Relaxed structures from a DFT study of these cases:
- MoCl5 adsorbed on a full inhibitor layer of aniline (bound by aniline + OH* → C6H6N* + H2O; 4.2 per nm²) on Cu2O(100) with 5.6 bridging OH per nm² (a model of copper's native oxide)
- the reaction [C6H6N]* + MoCl5 → Cl* + [C6H6N]MoCl4 at a full inhibitor layer of aniline (bound by aniline + OH* → C6H6N* + H2O; 4.2 per nm²) on Cu2O(100) with 5.6 bridging OH per nm² (a model of copper's native oxide)
- the reaction O-H* + MoCl5 → O-MoCl4* + HCl at a full inhibitor layer of aniline (bound by aniline + OH* → C6H6N* + H2O; 4.2 per nm²) on Cu2O(100) with 5.6 bridging OH per nm² (a model of copper's native oxide)
- MoCl5 adsorbed on a full inhibitor layer of aniline (bound by aniline + OH* → C6H6N* + H2O; 4.2 per nm²), less one molecule per cell, on Cu2O(100) with 5.6 bridging OH per nm² (a model of copper's native oxide)
- the reaction O-H* + MoCl5 → O-MoCl4* + HCl at a full inhibitor layer of aniline (bound by aniline + OH* → C6H6N* + H2O; 4.2 per nm²), less one molecule per cell, on Cu2O(100) with 5.6 bridging OH per nm² (a model of copper's native oxide)
- the reaction [C6H6N]* + MoCl5 → Cl* + [C6H6N]MoCl4 at a full inhibitor layer of aniline (bound by aniline + OH* → C6H6N* + H2O; 4.2 per nm²), less one molecule per cell, on Cu2O(100) with 5.6 bridging OH per nm² (a model of copper's native oxide)

They can include metastable forms and reference structures, such as a clean host or a free molecule. Learned potentials proposed many of the starting structures, and made any amorphous part.

A slab (C36Cl5Cu64H46MoN6O34, net moment 1 μB), relaxed in r2SCAN+rVV10 with the first 56 atoms held:
192
Lattice="11.9648 0 0 0 11.9648 0 0 0 30" pbc="T T F"
H 2.984 0.804 6.008
H 8.967 0.816 6.012
H 5.975 3.802 6.002
H 11.955 3.81 6.005
H 2.991 6.791 6.003
H 8.97 6.787 6
H 5.982 9.79 6.003
H 11.963 9.783 6.015
O 5.976 2.989 6.521
O 11.957 2.994 6.521
O 2.989 5.976 6.522
O 8.971 5.975 6.521
O 5.98 8.975 6.521
O 11.962 8.967 6.53
O 2.984 11.954 6.526
O 8.966 11.963 6.525
Cu 1.565 0.014 7.71
Cu 4.402 0.014 7.711
Cu 7.549 0.019 7.712
Cu 10.384 0.017 7.71
Cu 1.411 3.013 7.706
Cu 4.558 3.011 7.706
Cu 7.394 3.013 7.707
Cu 10.54 3.014 7.707
Cu 1.57 6.001 7.707
Cu 4.406 5.999 7.709
Cu 7.552 5.999 7.706
Cu 10.388 6.001 7.708
Cu 1.416 8.988 7.714
Cu 4.563 8.997 7.707
Cu 7.397 8.995 7.708
Cu 10.542 8.988 7.713
O 5.975 0.001 8.656
O 2.984 2.989 8.651
O 8.967 2.991 8.653
O 5.98 5.982 8.652
O 11.962 5.983 8.652
O 2.992 8.972 8.655
O 8.968 8.971 8.656
O 11.957 11.963 8.655
Cu 2.983 1.487 9.713
Cu 5.978 1.505 9.71
Cu 8.969 1.488 9.714
Cu 11.959 1.503 9.708
Cu 2.985 4.491 9.708
Cu 5.98 4.481 9.716
Cu 8.97 4.493 9.71
Cu 11.96 4.482 9.714
Cu 2.989 7.469 9.715
Cu 5.978 7.486 9.708
Cu 8.969 7.469 9.718
Cu 11.961 7.485 9.71
Cu 2.986 10.476 9.71
Cu 5.977 10.463 9.717
Cu 8.969 10.476 9.71
Cu 11.958 10.46 9.715
O 0.033 2.993 10.787
O 5.988 2.994 10.791
O 2.989 5.975 10.801
O 8.975 5.977 10.805
O 0.01 8.973 10.787
O 5.994 8.973 10.783
O 2.964 11.957 10.78
O 8.954 11.958 10.779
Cu 1.469 0.066 11.842
Cu 4.455 0.079 11.847
Cu 7.452 0.085 11.832
Cu 10.446 0.064 11.846
Cu 1.534 3.012 11.85
Cu 7.502 3.024 11.834
Cu 1.514 8.908 11.848
Cu 7.504 8.914 11.838
Cu 4.507 3.01 11.876
Cu 10.507 3.024 11.856
Cu 4.502 5.934 11.863
Cu 10.489 5.949 11.869
Cu 1.51 5.965 11.911
Cu 7.492 5.958 11.911
Cu 4.509 8.919 11.867
Cu 10.494 8.921 11.879
O 5.953 0.209 12.887
O 11.937 0.168 12.9
O 3.015 2.982 12.939
O 9.001 3.016 12.896
O 3.006 8.803 12.919
O 8.985 8.816 12.922
O 5.978 5.947 12.97
O 0.002 5.977 12.976
Cu 0.168 10.474 13.695
Cu 6.125 10.507 13.664
Cu 2.967 1.338 13.789
Cu 8.977 1.382 13.758
Cu 5.986 7.601 13.836
Cu 3.054 10.416 13.804
Cu 9.064 10.437 13.794
Cu 0.266 1.67 13.941
Cu 3.119 4.536 13.936
Cu 9.066 4.553 13.919
Cu 3.234 7.247 13.904
Cu 9.185 7.24 13.886
Cu 0.023 7.617 13.868
Cu 6.272 1.688 13.95
Cu 0.229 4.42 13.964
Cu 6.192 4.399 13.979
N 6.329 9.106 14.904
O 2.951 11.854 14.946
O 8.959 11.901 14.904
N 0.343 9.099 14.976
H 7.328 9.101 15.126
N 0.554 3.038 15.204
N 6.54 3.037 15.239
N 3.505 5.88 15.181
N 9.446 5.882 15.18
H 4.508 5.763 15.338
H 10.449 5.759 15.336
H 1.324 9.111 15.262
H 1.548 3.115 15.425
H 4.061 2.144 15.545
H 9.994 2.282 15.525
H 7.53 3.146 15.463
H 3.668 11.848 15.597
H 9.652 11.904 15.582
H 1.015 6.716 15.719
H 6.938 6.684 15.721
H 9.98 8.146 15.863
H 4.017 8.206 15.94
C 11.513 9.62 16.047
C 5.632 9.605 16.055
C 11.805 2.97 16.436
C 10.283 9.053 16.371
H 7.112 11.123 16.429
C 4.528 2.414 16.492
C 10.481 2.533 16.467
C 5.824 2.931 16.467
C 2.887 5.976 16.462
C 8.834 6.002 16.462
C 4.42 9.061 16.472
H 0.948 11.19 16.52
C 1.591 6.471 16.609
C 7.529 6.472 16.61
C 6.176 10.685 16.764
C 11.946 10.751 16.754
C 9.474 9.615 17.353
H 4.613 5.241 17.51
H 10.587 5.335 17.511
C 0.466 3.295 17.643
H 1.482 3.675 17.638
C 3.614 5.654 17.608
C 9.581 5.729 17.609
H 8.534 9.138 17.608
C 3.763 9.572 17.589
H 2.874 1.757 17.683
H 8.803 1.975 17.669
C 3.863 2.204 17.689
C 9.813 2.368 17.67
C 6.418 3.297 17.678
H 7.404 3.748 17.68
C 11.13 11.315 17.725
C 1.059 6.703 17.87
C 7.004 6.721 17.872
H 2.838 9.115 17.926
C 5.518 11.188 17.877
H 0.07 7.136 17.962
H 6.002 7.125 17.962
C 9.883 10.763 18.018
H 11.471 0.223 18.267
C 4.311 10.634 18.297
H 5.948 0.058 18.418
C 11.754 3.134 18.847
H 9.268 11.201 18.794
C 4.471 2.535 18.896
C 10.447 2.661 18.873
C 5.744 3.093 18.878
C 3.073 5.87 18.869
C 9.049 5.967 18.87
C 1.8 6.411 19.011
C 7.764 6.478 19.011
H 3.806 11.015 19.175
H 3.662 5.628 19.746
H 9.655 5.759 19.744
H 3.958 2.358 19.833
H 9.94 2.505 19.816
H 0.299 3.372 19.774
H 6.229 3.376 19.805
H 1.396 6.623 19.992
H 7.36 6.69 19.993
Cl 1.599 0.246 20.217
Cl 11.377 8.85 20.392
Cl 2.532 9.247 21.141
Mo 0.574 10.528 21.365
Cl 10.58 11.836 21.383
Cl 0.731 10.565 23.585

A slab (C36Cl5Cu64H46MoN6O34, net moment 1 μB), relaxed in r2SCAN+rVV10 with the first 56 atoms held:
192
Lattice="11.9648 0 0 0 11.9648 0 0 0 30" pbc="T T F"
H 2.984 0.804 6.008
H 8.967 0.816 6.012
H 5.975 3.802 6.002
H 11.955 3.81 6.005
H 2.991 6.791 6.003
H 8.97 6.787 6
H 5.982 9.79 6.003
H 11.963 9.783 6.015
O 5.976 2.989 6.521
O 11.957 2.994 6.521
O 2.989 5.976 6.522
O 8.971 5.975 6.521
O 5.98 8.975 6.521
O 11.962 8.967 6.53
O 2.984 11.954 6.526
O 8.966 11.963 6.525
Cu 1.565 0.014 7.71
Cu 4.402 0.014 7.711
Cu 7.549 0.019 7.712
Cu 10.384 0.017 7.71
Cu 1.411 3.013 7.706
Cu 4.558 3.011 7.706
Cu 7.394 3.013 7.707
Cu 10.54 3.014 7.707
Cu 1.57 6.001 7.707
Cu 4.406 5.999 7.709
Cu 7.552 5.999 7.706
Cu 10.388 6.001 7.708
Cu 1.416 8.988 7.714
Cu 4.563 8.997 7.707
Cu 7.397 8.995 7.708
Cu 10.542 8.988 7.713
O 5.975 0.001 8.656
O 2.984 2.989 8.651
O 8.967 2.991 8.653
O 5.98 5.982 8.652
O 11.962 5.983 8.652
O 2.992 8.972 8.655
O 8.968 8.971 8.656
O 11.957 11.963 8.655
Cu 2.983 1.487 9.713
Cu 5.978 1.505 9.71
Cu 8.969 1.488 9.714
Cu 11.959 1.503 9.708
Cu 2.985 4.491 9.708
Cu 5.98 4.481 9.716
Cu 8.97 4.493 9.71
Cu 11.96 4.482 9.714
Cu 2.989 7.469 9.715
Cu 5.978 7.486 9.708
Cu 8.969 7.469 9.718
Cu 11.961 7.485 9.71
Cu 2.986 10.476 9.71
Cu 5.977 10.463 9.717
Cu 8.969 10.476 9.71
Cu 11.958 10.46 9.715
O 0.023 2.994 10.788
O 6.006 2.995 10.792
O 3.001 5.974 10.802
O 8.968 5.977 10.807
O 6 8.974 10.786
O 11.954 8.972 10.785
O 2.965 11.958 10.779
O 8.946 11.957 10.78
Cu 1.465 0.068 11.837
Cu 4.457 0.063 11.845
Cu 7.449 0.062 11.84
Cu 1.531 3.01 11.844
Cu 7.513 3.023 11.847
Cu 1.503 8.911 11.831
Cu 10.434 0.066 11.851
Cu 4.524 3.013 11.874
Cu 10.503 3.015 11.866
Cu 4.512 5.947 11.87
Cu 10.482 5.937 11.868
Cu 1.518 5.953 11.907
Cu 7.493 5.972 11.926
Cu 4.511 8.924 11.866
Cu 7.49 8.916 11.867
Cu 10.48 8.926 11.89
O 5.951 0.178 12.895
O 11.932 0.175 12.895
O 3.021 2.979 12.921
O 9.005 3.001 12.92
O 2.996 8.809 12.899
O 8.977 8.814 12.944
O 0.004 5.948 12.965
O 5.982 5.992 12.989
Cu 0.157 10.467 13.663
Cu 6.087 10.502 13.731
Cu 2.968 1.337 13.772
Cu 8.959 1.358 13.774
Cu 3.059 10.426 13.78
Cu 9.038 10.425 13.83
Cu 0.279 1.665 13.947
Cu 6.276 1.68 13.926
Cu 3.115 4.529 13.924
Cu 9.094 4.549 13.927
Cu 3.193 7.243 13.88
Cu 9.219 7.246 13.907
Cu 0.029 7.591 13.851
Cu 5.947 7.647 13.866
Cu 0.234 4.403 13.972
Cu 6.194 4.423 13.969
N 0.364 9.084 14.934
O 2.959 11.858 14.933
O 8.922 11.886 14.937
N 6.258 9.12 14.997
N 0.568 3.026 15.215
N 6.551 3.039 15.202
N 3.48 5.885 15.16
N 9.477 5.879 15.186
H 1.353 9.098 15.193
H 7.248 9.116 15.25
H 4.488 5.787 15.308
H 1.561 3.11 15.439
H 7.542 3.149 15.421
H 10.476 5.75 15.361
H 4.081 2.133 15.507
H 10.01 2.262 15.518
H 3.682 11.851 15.577
H 9.61 11.891 15.619
H 6.966 6.681 15.654
H 0.993 6.72 15.757
H 3.853 8.27 15.835
H 10.028 8.143 15.929
C 11.569 9.622 16.022
C 5.519 9.58 16.134
C 5.841 2.92 16.433
C 11.813 2.95 16.443
C 4.259 9.072 16.444
C 10.355 9.059 16.407
H 1.021 11.2 16.4
C 4.549 2.396 16.456
C 10.489 2.512 16.464
C 2.874 5.953 16.451
C 8.834 5.995 16.453
C 1.579 6.441 16.629
C 7.526 6.466 16.562
C 0.065 10.768 16.686
H 7.04 10.989 16.711
C 6.064 10.578 16.954
C 9.591 9.641 17.414
H 4.618 5.2 17.452
C 3.551 9.543 17.545
H 2.897 1.732 17.643
C 6.436 3.285 17.643
H 7.418 3.744 17.646
H 10.556 5.327 17.553
C 3.618 5.6 17.576
C 9.546 5.717 17.621
H 8.802 1.95 17.652
C 3.886 2.176 17.653
C 9.813 2.341 17.662
C 0.466 3.271 17.655
H 1.481 3.653 17.657
H 8.663 9.168 17.72
C 11.263 11.346 17.686
C 6.96 6.711 17.807
H 2.582 9.116 17.779
C 1.062 6.622 17.906
H 5.956 7.114 17.867
H 0.071 7.046 18.03
C 10.03 10.8 18.04
C 5.359 11.04 18.056
H 11.631 0.256 18.207
C 4.096 10.533 18.354
H 5.798 11.808 18.682
C 5.765 3.072 18.843
H 9.445 11.255 18.829
C 4.495 2.506 18.859
C 10.437 2.637 18.869
C 11.744 3.112 18.854
C 3.09 5.767 18.85
C 8.974 5.946 18.866
C 1.815 6.289 19.027
C 7.684 6.457 18.967
H 3.546 10.895 19.215
H 3.692 5.49 19.709
H 3.982 2.329 19.797
H 9.918 2.489 19.808
H 0.276 3.364 19.784
H 6.247 3.358 19.771
H 9.553 5.749 19.76
H 7.255 6.668 19.939
H 1.406 6.446 20.017
Cl 0.805 9.484 20.126
Cl 8.902 9.256 20.98
Cl 10.886 11.795 21.369
Mo 11.062 9.466 21.613
Cl 11.219 7.115 21.675
Cl 11.512 9.632 23.787

A slab (C36Cl5Cu64H46MoN6O34, net moment 1 μB), relaxed in r2SCAN+rVV10 with the first 56 atoms held:
192
Lattice="11.9648 0 0 0 11.9648 0 0 0 30" pbc="T T F"
H 2.984 0.804 6.008
H 8.967 0.816 6.012
H 5.975 3.802 6.002
H 11.955 3.81 6.005
H 2.991 6.791 6.003
H 8.97 6.787 6
H 5.982 9.79 6.003
H 11.963 9.783 6.015
O 5.976 2.989 6.521
O 11.957 2.994 6.521
O 2.989 5.976 6.522
O 8.971 5.975 6.521
O 5.98 8.975 6.521
O 11.962 8.967 6.53
O 2.984 11.954 6.526
O 8.966 11.963 6.525
Cu 1.565 0.014 7.71
Cu 4.402 0.014 7.711
Cu 7.549 0.019 7.712
Cu 10.384 0.017 7.71
Cu 1.411 3.013 7.706
Cu 4.558 3.011 7.706
Cu 7.394 3.013 7.707
Cu 10.54 3.014 7.707
Cu 1.57 6.001 7.707
Cu 4.406 5.999 7.709
Cu 7.552 5.999 7.706
Cu 10.388 6.001 7.708
Cu 1.416 8.988 7.714
Cu 4.563 8.997 7.707
Cu 7.397 8.995 7.708
Cu 10.542 8.988 7.713
O 5.975 0.001 8.656
O 2.984 2.989 8.651
O 8.967 2.991 8.653
O 5.98 5.982 8.652
O 11.962 5.983 8.652
O 2.992 8.972 8.655
O 8.968 8.971 8.656
O 11.957 11.963 8.655
Cu 2.983 1.487 9.713
Cu 5.978 1.505 9.71
Cu 8.969 1.488 9.714
Cu 11.959 1.503 9.708
Cu 2.985 4.491 9.708
Cu 5.98 4.481 9.716
Cu 8.97 4.493 9.71
Cu 11.96 4.482 9.714
Cu 2.989 7.469 9.715
Cu 5.978 7.486 9.708
Cu 8.969 7.469 9.718
Cu 11.961 7.485 9.71
Cu 2.986 10.476 9.71
Cu 5.977 10.463 9.717
Cu 8.969 10.476 9.71
Cu 11.958 10.46 9.715
O 0.024 2.993 10.787
O 5.985 2.994 10.791
O 2.993 5.975 10.801
O 8.977 5.976 10.805
O 0.019 8.973 10.787
O 6.006 8.973 10.783
O 2.972 11.958 10.778
O 8.967 11.959 10.778
Cu 1.481 0.058 11.84
Cu 4.468 0.074 11.835
Cu 7.467 0.081 11.828
Cu 10.46 0.052 11.84
Cu 1.527 3.017 11.849
Cu 7.499 3.024 11.835
Cu 1.527 8.902 11.843
Cu 7.518 8.908 11.834
Cu 4.5 3.014 11.872
Cu 10.497 3.024 11.856
Cu 4.508 5.925 11.861
Cu 10.494 5.947 11.865
Cu 1.509 5.967 11.901
Cu 7.493 5.956 11.909
Cu 4.519 8.914 11.863
Cu 10.503 8.918 11.877
O 11.95 0.143 12.896
O 5.965 0.193 12.875
O 3.008 2.991 12.936
O 8.993 3.018 12.901
O 3.018 8.795 12.915
O 8.997 8.812 12.922
O 5.982 5.941 12.971
O 0.007 5.978 12.972
Cu 0.213 10.458 13.697
Cu 6.154 10.498 13.656
Cu 3.008 1.35 13.789
Cu 9.02 1.39 13.767
Cu 6.011 7.592 13.838
Cu 3.086 10.412 13.79
Cu 9.101 10.434 13.79
Cu 0.266 1.65 13.929
Cu 6.27 1.67 13.942
Cu 3.147 4.532 13.945
Cu 9.086 4.547 13.931
Cu 3.263 7.249 13.909
Cu 9.205 7.241 13.889
Cu 0.059 7.61 13.873
Cu 0.225 4.414 13.951
Cu 6.192 4.39 13.975
N 6.373 9.1 14.893
O 3.024 11.857 14.928
O 9.035 11.9 14.899
N 0.399 9.088 14.978
H 7.375 9.092 15.103
N 0.562 3.024 15.177
N 6.548 3.018 15.222
N 3.545 5.881 15.179
N 9.479 5.882 15.178
H 4.551 5.769 15.325
H 10.485 5.766 15.321
H 1.381 9.093 15.26
H 1.562 3.099 15.37
H 7.544 3.121 15.422
H 4.069 2.127 15.624
H 10.003 2.26 15.62
H 3.756 11.843 15.563
H 9.74 11.897 15.564
H 1.049 6.691 15.754
H 6.974 6.683 15.761
H 10.024 8.156 15.856
H 4.074 8.202 15.955
C 5.692 9.599 16.053
C 11.576 9.609 16.054
C 11.858 2.963 16.437
C 10.339 9.054 16.374
H 7.176 11.118 16.408
C 4.575 2.405 16.548
C 10.538 2.523 16.533
C 5.87 2.918 16.472
C 2.946 5.984 16.47
C 8.888 6.011 16.469
C 4.486 9.054 16.485
H 1.028 11.161 16.539
C 1.648 6.465 16.634
C 7.584 6.478 16.638
C 0.057 10.729 16.77
C 6.244 10.679 16.755
C 9.54 9.615 17.363
H 1.588 3.684 17.549
H 4.7 5.279 17.491
H 10.664 5.358 17.487
C 0.573 3.303 17.609
H 7.498 3.739 17.615
C 3.699 5.681 17.605
C 9.659 5.749 17.603
H 8.594 9.147 17.614
C 3.846 9.56 17.614
C 6.51 3.292 17.657
C 11.216 11.292 17.75
H 2.966 1.766 17.809
H 8.921 1.979 17.823
C 3.955 2.209 17.773
C 9.929 2.373 17.771
C 1.137 6.701 17.904
C 7.084 6.733 17.91
C 5.604 11.177 17.881
H 0.144 7.122 18.011
H 6.084 7.136 18.018
H 2.926 9.102 17.963
C 9.964 10.75 18.041
H 11.567 0.191 18.299
C 4.404 10.62 18.318
H 6.042 0.046 18.418
C 11.922 3.158 18.846
H 9.356 11.187 18.822
C 10.618 2.681 18.938
C 5.882 3.104 18.883
C 3.179 5.904 18.873
C 9.153 5.995 18.873
C 4.608 2.551 18.953
C 1.902 6.43 19.033
C 7.868 6.5 19.035
H 3.914 10.995 19.206
H 0.509 3.409 19.743
H 3.789 5.682 19.741
H 9.779 5.801 19.736
H 6.402 3.393 19.789
H 4.129 2.386 19.91
H 10.157 2.534 19.906
H 1.513 6.644 20.02
H 7.482 6.718 20.023
Cl 1.69 0.233 20.24
Cl 11.469 8.839 20.412
Cl 2.629 9.239 21.173
Mo 0.667 10.514 21.385
Cl 10.675 11.824 21.418
Cl 0.83 10.557 23.605

A slab (C36Cl5Cu64H46MoN6O34, net moment 1 μB), relaxed in r2SCAN+rVV10 with the first 56 atoms held:
192
Lattice="11.9648 0 0 0 11.9648 0 0 0 30" pbc="T T F"
H 2.984 0.804 6.008
H 8.967 0.816 6.012
H 5.975 3.802 6.002
H 11.955 3.81 6.005
H 2.991 6.791 6.003
H 8.97 6.787 6
H 5.982 9.79 6.003
H 11.963 9.783 6.015
O 5.976 2.989 6.521
O 11.957 2.994 6.521
O 2.989 5.976 6.522
O 8.971 5.975 6.521
O 5.98 8.975 6.521
O 11.962 8.967 6.53
O 2.984 11.954 6.526
O 8.966 11.963 6.525
Cu 1.565 0.014 7.71
Cu 4.402 0.014 7.711
Cu 7.549 0.019 7.712
Cu 10.384 0.017 7.71
Cu 1.411 3.013 7.706
Cu 4.558 3.011 7.706
Cu 7.394 3.013 7.707
Cu 10.54 3.014 7.707
Cu 1.57 6.001 7.707
Cu 4.406 5.999 7.709
Cu 7.552 5.999 7.706
Cu 10.388 6.001 7.708
Cu 1.416 8.988 7.714
Cu 4.563 8.997 7.707
Cu 7.397 8.995 7.708
Cu 10.542 8.988 7.713
O 5.975 0.001 8.656
O 2.984 2.989 8.651
O 8.967 2.991 8.653
O 5.98 5.982 8.652
O 11.962 5.983 8.652
O 2.992 8.972 8.655
O 8.968 8.971 8.656
O 11.957 11.963 8.655
Cu 2.983 1.487 9.713
Cu 5.978 1.505 9.71
Cu 8.969 1.488 9.714
Cu 11.959 1.503 9.708
Cu 2.985 4.491 9.708
Cu 5.98 4.481 9.716
Cu 8.97 4.493 9.71
Cu 11.96 4.482 9.714
Cu 2.989 7.469 9.715
Cu 5.978 7.486 9.708
Cu 8.969 7.469 9.718
Cu 11.961 7.485 9.71
Cu 2.986 10.476 9.71
Cu 5.977 10.463 9.717
Cu 8.969 10.476 9.71
Cu 11.958 10.46 9.715
O 3.11 0.004 10.778
O 0.154 2.99 10.795
O 5.894 2.989 10.797
O 3.03 5.96 10.797
O 8.983 5.975 10.807
O 6.066 8.98 10.797
O 11.879 8.977 10.757
O 8.738 11.959 10.769
Cu 10.322 0.027 11.69
Cu 1.55 0.117 11.74
Cu 1.472 8.793 11.684
Cu 4.492 8.82 11.717
Cu 7.445 3.018 11.786
Cu 10.559 3.029 11.779
Cu 1.65 2.987 11.913
Cu 1.544 5.897 11.906
Cu 10.504 5.91 11.867
Cu 4.543 6.008 11.875
Cu 7.501 6.024 11.914
Cu 7.524 8.915 11.931
Cu 10.433 8.882 11.865
Cu 4.486 2.954 11.991
Cu 7.319 11.925 11.958
Cu 4.438 11.953 12.054
O 11.895 0.167 12.611
O 2.964 8.659 12.688
O 9.003 3.024 12.763
O 0.028 5.892 12.969
O 6.006 6.146 13.002
O 9.024 8.766 13.007
O 3.051 2.851 13.133
O 5.904 11.891 13.146
Cu 2.69 10.568 13.251
Cu 0.195 10.556 13.538
Cu 9.128 1.438 13.687
Cu 9.164 10.482 13.709
Cu 2.773 1.025 13.849
Cu 0.207 1.582 13.772
Cu 3.129 7.205 13.804
Cu 0.076 7.571 13.788
Cu 0.21 4.299 13.909
Cu 6.245 4.527 13.865
Cu 9.188 4.499 13.877
Cu 6.21 1.558 13.973
Cu 3.211 4.513 13.962
Cu 9.276 7.181 13.974
Cu 6.464 7.593 14.086
Cu 6.461 10.36 14.108
N 0.373 9.157 14.769
O 9.222 11.96 14.821
N 6.674 3.085 14.978
H 7.698 3.051 14.958
H 1.366 9.098 15.022
Cl 4.021 10 14.986
N 0.634 2.866 15.067
H 1.652 2.939 15.107
N 3.583 5.958 15.127
H 8.115 8.958 15.112
H 10.666 5.656 15.202
N 9.649 5.771 15.18
H 4.604 5.965 15.179
N 7.101 8.947 15.232
H 9.99 11.928 15.411
O 2.677 0.573 15.811
H 10.161 2.086 15.895
H 1.024 6.293 15.921
H 4.2 3.255 16.027
C 11.658 9.483 16.001
H 0.274 11.557 15.966
H 7.239 6.51 16.168
H 10.979 7.494 16.331
C 0.183 2.717 16.404
C 6.316 3.129 16.357
C 9.209 5.747 16.538
C 3.093 6.082 16.454
C 11.748 10.77 16.538
C 6.868 9.186 16.617
Cl 5.724 0.15 16.68
C 10.858 2.284 16.706
C 1.739 6.254 16.742
H 4.979 8.176 16.722
C 4.991 3.2 16.773
C 11.056 8.485 16.754
H 8.7 10.279 16.841
Mo 3.544 11.485 16.848
C 7.946 6.187 16.927
H 8.355 3.022 16.983
H 2.058 3.355 17.218
H 11.082 4.967 17.239
C 7.324 3.038 17.313
H 5.049 5.888 17.302
C 5.714 8.759 17.262
C 7.811 9.914 17.344
C 1.063 2.993 17.452
C 10.103 5.333 17.527
C 3.999 6.051 17.515
Cl 2.431 9.631 17.672
C 11.379 10.999 17.856
C 10.47 2.112 18.028
C 4.694 3.174 18.127
C 1.32 6.401 18.057
C 10.644 8.728 18.057
H 9.479 1.734 18.243
H 11.558 0.005 18.294
C 7.61 6.25 18.272
H 0.273 6.558 18.267
H 3.666 3.234 18.452
H 6.638 6.626 18.56
H 10.185 7.931 18.628
C 5.5 9.07 18.602
C 10.851 9.974 18.627
C 7.02 2.989 18.662
C 7.597 10.218 18.679
C 0.668 2.83 18.772
C 3.575 6.192 18.826
C 9.762 5.394 18.87
Cl 3.331 0.425 18.979
C 11.351 2.382 19.068
C 5.697 3.058 19.079
C 2.228 6.372 19.108
H 4.594 8.724 19.084
H 8.335 10.803 19.213
C 8.513 5.864 19.253
C 6.437 9.803 19.319
H 7.82 2.918 19.389
H 1.369 3.049 19.568
H 10.487 5.08 19.612
H 4.306 6.152 19.627
H 10.605 10.15 19.666
H 11.047 2.23 20.097
H 5.446 3.016 20.132
H 1.886 6.502 20.128
H 8.243 5.928 20.3
H 1.84 11.319 20.292
H 6.257 10.055 20.357
Cl 1.101 10.996 21.309
